Relaxed surfaces of AgInP2O7 (P21/c)

Miller indices refer to the conventional cell with roughly a = 7.5 Å, b = 8.3 Å, c = 9.8 Å, beta = 112.0°. A slab's termination, or an adsorbate's site, needn't be the most stable one. Unless it was free, the lattice is the bulk crystal's, which may come from another functional.

A (100) slab (8 Ag, 8 In, 56 O and 16 P atoms), relaxed in r2SCAN:
88
Lattice="8.302 0 0 0 9.859 0 0 0 27.7113" pbc="T T F"
O 7.605 3.026 7.267
O 4.848 7.955 7.267
O 5.153 3.378 7.974
O 7.3 8.308 7.974
O 5.714 0.338 8.207
Ag 8.263 1.118 8.247
P 6.643 3.733 8.153
O 6.739 5.268 8.207
Ag 4.19 6.048 8.247
P 5.81 8.663 8.153
In 4.219 1.699 8.826
In 8.234 6.628 8.826
O 2.942 0.058 8.936
O 1.209 4.987 8.936
O 2.468 2.842 9.093
O 1.683 7.772 9.093
O 7.03 3.192 9.66
O 5.423 8.122 9.66
P 2.164 4.166 9.765
P 1.987 9.096 9.765
O 0.731 0.021 10.167
O 3.42 4.95 10.167
O 4.981 2.175 10.739
O 7.472 7.105 10.739
P 6.259 2.995 11.033
P 6.194 7.924 11.033
O 1.363 3.85 11.132
O 2.788 8.779 11.132
O 5.96 4.364 11.606
O 6.493 9.293 11.606
O 7.19 2.227 11.928
O 5.263 7.156 11.928
In 8.255 0.451 12.172
In 4.198 5.38 12.172
O 1.677 1.686 12.469
O 2.474 6.616 12.469
Ag 4.353 0.938 12.591
P 1.745 3.2 12.555
Ag 8.1 5.868 12.591
P 2.406 8.129 12.555
O 3.196 3.604 12.847
O 0.955 8.534 12.847
O 0.748 3.852 13.49
O 3.403 8.781 13.49
O 7.554 0.403 14.221
O 4.899 5.332 14.221
O 5.106 0.65 14.864
O 7.347 5.579 14.864
Ag 3.949 3.316 15.121
Ag 0.202 8.246 15.121
P 6.557 1.055 15.156
O 6.625 2.568 15.243
P 5.896 5.984 15.156
O 5.828 7.498 15.243
In 0.047 3.803 15.539
In 4.104 8.733 15.539
O 1.112 2.028 15.783
O 3.039 6.957 15.783
O 1.809 4.82 16.105
O 2.342 9.75 16.105
O 6.939 0.404 16.58
O 5.514 5.334 16.58
P 2.043 1.26 16.678
P 2.108 6.189 16.678
O 3.321 2.079 16.972
O 0.83 7.009 16.972
O 7.571 4.234 17.544
O 4.882 9.163 17.544
P 6.138 0.088 17.947
P 6.315 5.018 17.947
O 1.272 1.062 18.051
O 2.879 5.992 18.051
O 5.834 1.412 18.618
O 6.619 6.342 18.618
O 5.36 4.197 18.776
O 7.093 9.126 18.776
In 4.083 2.556 18.885
In 0.068 7.485 18.885
Ag 0.039 3.136 19.465
O 2.588 3.916 19.505
Ag 4.112 8.066 19.465
O 1.563 8.846 19.505
P 1.659 0.521 19.559
P 2.492 5.451 19.559
O 3.149 0.876 19.737
O 1.002 5.806 19.737
O 0.697 1.229 20.444
O 3.454 6.158 20.444
